Relaxed structures: P-6m2 NbN(10-12) on Pm-3m BaZrO3(100)

2 cells of NbN(10-12) on 2 of BaZrO3(100), with [1-210] along [011]; the film is strained by +1.2% and +0.6% in the plane and −0.3% along its normal. The learned potential PET-MAD placed the film on the substrate, for up to three pairs of terminations. DFT then relaxed up to 6 Å on each side of the interface, with the rest of the substrate held and the rest of the film rigid, and the same atoms of each slab alone.

The interface (10 Ba, 20 N, 20 Nb, 30 O and 10 Zr atoms), relaxed in r2SCAN+rVV10:
90
Lattice="4.1947 4.1947 0 -4.1947 4.1947 0 0 0 46.08" pbc="T T F"
O 2.089 2.092 6.964
O 2.089 6.287 6.964
Ba -4.188 4.197 7.114
Ba 0.007 4.197 7.114
Zr -2.097 2.097 9.005
O -0.001 2.091 9.031
O -2.1 4.192 9.031
O 2.095 4.192 9.031
Zr -2.097 6.291 9.005
O -0.001 6.285 9.031
Ba -4.195 4.194 11.179
Ba 0 4.194 11.179
O -2.098 6.291 11.156
O 2.097 6.29 11.156
Zr -2.097 2.097 13.245
O 0 2.097 13.245
Zr 2.097 2.097 13.245
O -2.097 4.195 13.245
O 2.097 4.195 13.245
O 0 6.292 13.245
Ba 0 0 15.343
O -2.097 2.097 15.343
O 2.097 2.097 15.343
Ba 0 4.195 15.343
Zr -2.097 2.097 17.44
O 0 2.097 17.44
Zr 2.097 2.097 17.44
O -2.097 4.195 17.44
O 2.097 4.195 17.44
O 0 6.292 17.44
Ba 0 0 19.538
O -2.097 2.097 19.538
O 2.097 2.097 19.538
Ba 0 4.195 19.538
O 0.003 2.102 21.531
O 2.096 4.192 21.53
Zr -2.088 2.089 21.606
Zr 2.087 2.108 21.683
O -2.097 4.191 21.708
O 0.004 6.289 21.708
Ba -0.039 0.04 23.604
Ba 0.055 4.141 23.632
O -1.875 1.874 23.695
O 1.905 2.291 23.784
O -2.137 4.224 25.243
O -0.028 6.333 25.243
Zr -2.269 2.272 25.705
Zr -1.8 5.998 26.017
O -0.079 2.172 26.44
O 2.021 4.271 26.44
N -0.743 4.936 27.64
N 1.502 6.885 27.71
Nb 0.719 3.473 28.013
Nb 2.981 5.406 28.062
N 0.72 1.423 28.94
N 2.769 3.472 28.94
Nb -1.901 3.985 29.157
Nb 0.208 6.093 29.157
N 0.168 4.024 30.05
N 2.297 6.09 30.09
Nb 1.737 2.455 30.5
Nb 3.848 4.539 30.514
N -2.454 4.552 31.323
N -0.359 6.646 31.324
Nb -0.912 3.003 31.723
Nb 1.189 5.105 31.723
N 1.178 3.014 32.568
N 3.278 5.109 32.57
Nb -1.446 5.639 32.976
Nb 0.651 7.736 32.976
N -1.46 3.555 33.808
N 0.638 5.652 33.808
Nb 0.101 1.994 34.222
Nb 2.198 4.092 34.222
N -2.011 6.204 35.038
N 0.086 8.301 35.038
Nb -0.43 4.622 35.491
Nb 1.667 6.72 35.491
N -0.462 2.555 36.32
N 1.636 4.653 36.32
Nb -3.078 5.174 36.708
Nb -0.981 7.272 36.708
N -0.994 5.185 37.526
N 1.104 7.282 37.526
Nb -1.503 1.502 38.049
Nb 0.595 3.6 38.049
N 0.548 1.55 38.696
N 2.645 3.647 38.696
Nb -2.24 4.34 39.158
Nb -0.142 6.437 39.158

The strained slab of P-6m2 NbN(10-12) alone (20 N and 20 Nb atoms), relaxed in r2SCAN+rVV10:
40
Lattice="4.1947 4.1947 0 -4.1947 4.1947 0 0 0 25.6" pbc="T T F"
N -0.513 4.706 7.069
N 1.585 6.803 7.068
Nb 0.792 3.4 7.4
Nb 2.89 5.498 7.4
N 0.756 1.339 8.317
N 2.853 3.437 8.317
Nb -1.88 3.975 8.52
Nb 0.218 6.073 8.52
N 0.23 3.963 9.445
N 2.327 6.061 9.445
Nb 1.792 2.401 9.863
Nb 3.889 4.499 9.863
N -2.408 4.503 10.681
N -0.311 6.601 10.681
Nb -0.863 2.959 11.081
Nb 1.234 5.056 11.081
N 1.226 2.967 11.932
N 3.323 5.064 11.932
Nb -1.4 5.593 12.336
Nb 0.697 7.691 12.336
N -1.414 3.509 13.167
N 0.684 5.607 13.167
Nb 0.147 1.949 13.581
Nb 2.244 4.046 13.581
N -1.965 6.158 14.398
N 0.132 8.256 14.398
Nb -0.384 4.577 14.85
Nb 1.713 6.674 14.85
N -0.416 2.51 15.679
N 1.681 4.607 15.679
Nb -3.033 5.129 16.067
Nb -0.935 7.226 16.067
N -0.948 5.139 16.885
N 1.15 7.237 16.885
Nb -1.457 1.457 17.409
Nb 0.64 3.554 17.409
N 0.593 1.505 18.055
N 2.691 3.602 18.055
Nb -2.194 4.294 18.517
Nb -0.096 6.392 18.517

The interface (10 Ba, 20 N, 20 Nb, 30 O and 10 Zr atoms), relaxed in r2SCAN+rVV10:
90
Lattice="4.1947 4.1947 0 -4.1947 4.1947 0 0 0 46.08" pbc="T T F"
O 2.089 2.092 6.649
O 2.089 6.287 6.649
Ba -4.188 4.197 6.799
Ba 0.007 4.197 6.799
Zr -2.097 2.097 8.691
O -0.001 2.091 8.717
O -2.1 4.192 8.716
O 2.095 4.192 8.716
Zr -2.097 6.291 8.691
O -0.001 6.285 8.717
O -2.098 6.291 10.841
O 2.097 6.29 10.841
Ba -4.195 4.194 10.864
Ba 0 4.194 10.864
Zr -2.097 2.097 12.931
O 0 2.097 12.931
Zr 2.097 2.097 12.931
O -2.097 4.195 12.931
O 2.097 4.195 12.931
O 0 6.292 12.931
Ba 0 0 15.028
O -2.097 2.097 15.028
O 2.097 2.097 15.028
Ba 0 4.195 15.028
Zr -2.097 2.097 17.126
O 0 2.097 17.126
Zr 2.097 2.097 17.126
O -2.097 4.195 17.126
O 2.097 4.195 17.126
O 0 6.292 17.126
Ba 0 0 19.223
O -2.097 2.097 19.223
O 2.097 2.097 19.223
Ba 0 4.195 19.223
O 0.011 2.097 21.238
O 2.109 4.184 21.237
Zr -2.084 2.084 21.318
Zr -2.096 6.291 21.301
O -2.094 4.188 21.375
O 0.007 6.278 21.376
Ba -0.029 0.029 23.383
O -1.914 1.913 23.405
O 1.969 2.225 23.418
Ba 0.05 4.146 23.394
O -2.105 4.193 25.125
O 0.001 6.304 25.126
Zr -1.998 6.192 25.422
Zr 1.996 6.392 25.456
O 0.048 2.099 25.616
O 2.09 4.146 25.614
Nb -0.075 2.03 27.652
Nb 2.159 4.266 27.651
N -2.053 6.242 28.372
N 4.167 4.216 28.492
Nb -0.565 4.753 28.804
Nb 1.542 6.841 28.832
N -0.556 2.66 29.685
N 1.53 4.745 29.685
Nb 1.008 1.093 30.074
Nb 3.096 3.181 30.074
N -1.095 5.284 30.89
N 0.989 7.394 30.915
Nb 0.457 3.732 31.321
Nb 2.55 5.833 31.325
N 0.441 1.651 32.151
N 2.538 3.748 32.151
Nb -2.184 4.277 32.573
Nb -0.088 6.373 32.573
N -0.102 4.291 33.401
N 1.995 6.388 33.401
Nb 1.464 2.725 33.817
Nb 3.562 4.822 33.817
N -2.753 4.844 34.618
N -0.656 6.942 34.618
Nb -1.168 3.259 35.077
Nb 0.93 5.356 35.077
N 0.902 3.287 35.93
N 2.999 5.384 35.93
Nb -1.736 5.925 36.283
Nb 0.361 8.022 36.283
N -1.752 3.842 37.044
N 0.346 5.939 37.044
Nb -0.131 2.227 37.679
Nb 1.967 4.324 37.679
N 1.929 2.263 38.278
N 4.026 4.361 38.278
Nb -0.77 4.961 38.76
Nb 1.328 7.059 38.76
N -1.102 3.195 39.486
N 0.995 5.293 39.486

The strained slab of P-6m2 NbN(10-12) alone (20 N and 20 Nb atoms), relaxed in r2SCAN+rVV10:
40
Lattice="4.1947 4.1947 0 -4.1947 4.1947 0 0 0 25.6" pbc="T T F"
Nb 0.07 2.02 6.905
Nb 2.166 4.115 6.905
N -2.047 6.233 7.721
N 0.05 8.33 7.721
Nb -0.494 4.679 7.994
Nb 1.604 6.777 7.994
N -0.484 2.572 8.856
N 1.613 4.67 8.856
Nb -3.119 5.207 9.3
Nb -1.021 7.304 9.3
N -1.024 5.21 10.116
N 1.073 7.307 10.116
Nb 0.518 3.668 10.526
Nb 2.615 5.765 10.526
N 0.506 1.582 11.363
N 2.604 3.679 11.363
Nb -2.113 4.202 11.786
Nb -0.016 6.299 11.786
N -0.033 4.219 12.61
N 2.064 6.316 12.61
Nb 1.533 2.653 13.026
Nb 3.63 4.75 13.026
N -2.684 4.772 13.828
N -0.587 6.87 13.828
Nb -1.099 3.187 14.287
Nb 0.998 5.284 14.287
N 0.971 3.215 15.139
N 3.068 5.312 15.139
Nb -1.668 5.853 15.493
Nb 0.43 7.95 15.493
N -1.683 3.769 16.253
N 0.414 5.867 16.253
Nb -0.062 2.155 16.889
Nb 2.036 4.252 16.889
N 1.997 2.191 17.487
N 4.095 4.288 17.487
Nb -0.701 4.889 17.97
Nb 1.396 6.987 17.97
N -1.034 3.123 18.696
N 1.064 5.221 18.696

The interface (10 Ba, 20 N, 20 Nb, 30 O and 10 Zr atoms), relaxed in r2SCAN+rVV10:
90
Lattice="4.1947 4.1947 0 -4.1947 4.1947 0 0 0 46.08" pbc="T T F"
O 0.002 2.095 6.694
O -2.094 4.192 6.695
O 2.101 4.192 6.695
Zr -2.099 6.288 6.722
O 0.002 6.289 6.694
Zr 2.095 6.288 6.722
Ba -0.002 4.192 8.629
Ba 4.193 4.192 8.629
O -2.095 2.096 8.705
O -2.095 6.29 8.705
O 0.001 2.095 10.815
Zr 2.095 2.096 10.824
O -2.094 4.194 10.817
O 2.1 4.194 10.817
O 0.001 6.289 10.815
Zr 2.095 6.291 10.824
Ba 0 0 12.9
O -2.097 2.097 12.9
O 2.097 2.097 12.9
Ba 0 4.195 12.9
Zr -2.097 2.097 14.997
O 0 2.097 14.997
Zr 2.097 2.097 14.997
O -2.097 4.195 14.997
O 2.097 4.195 14.997
O 0 6.292 14.997
Ba 0 0 17.094
O -2.097 2.097 17.094
O 2.097 2.097 17.094
Ba 0 4.195 17.094
Zr -2.097 2.097 19.192
O 0 2.097 19.192
Zr 2.097 2.097 19.192
O -2.097 4.195 19.192
O 2.097 4.195 19.192
O 0 6.292 19.192
O -2.113 2.113 21.302
Ba -4.159 4.159 21.291
Ba 0.014 4.181 21.279
O -2.03 6.224 21.278
O 0.038 2.067 23.283
O 2.127 4.157 23.282
Zr -2.075 6.269 23.35
Zr -2.025 2.025 23.4
O -2.069 4.149 23.461
O 0.045 6.263 23.461
O 2.055 2.139 25.429
Ba -0.038 4.232 25.42
Ba -3.993 3.992 25.547
O -1.911 1.911 25.577
Nb 1.901 2.292 27.405
Nb -1.722 1.722 27.609
N 0.558 1.443 28.585
N 2.75 3.635 28.585
Nb -2.023 4.144 28.953
Nb 0.049 6.216 28.953
N 2.131 6.257 29.771
N -0.031 4.224 29.891
Nb 3.675 4.713 30.149
Nb 1.531 2.663 30.203
N -2.656 4.74 31.041
N -0.546 6.85 31.041
Nb -1.088 3.182 31.45
Nb 1.011 5.281 31.45
N 0.99 3.203 32.27
N 3.102 5.286 32.261
Nb -1.637 5.83 32.695
Nb 0.464 7.924 32.695
N -1.648 3.744 33.524
N 0.449 5.841 33.524
Nb -0.082 2.178 33.94
Nb 2.015 4.275 33.94
N 1.993 2.2 34.741
N 4.09 4.298 34.741
Nb -0.617 4.809 35.2
Nb 1.481 6.907 35.2
N -0.644 2.74 36.053
N 1.453 4.837 36.053
Nb 0.912 1.183 36.406
Nb 3.01 3.281 36.406
N -1.201 5.392 37.167
N 0.897 7.49 37.167
Nb -1.677 1.68 37.802
Nb 0.421 3.778 37.802
N 0.383 1.717 38.401
N 2.48 3.814 38.401
Nb -2.316 4.415 38.883
Nb -0.219 6.512 38.883
N -2.649 2.648 39.609
N -0.551 4.746 39.609
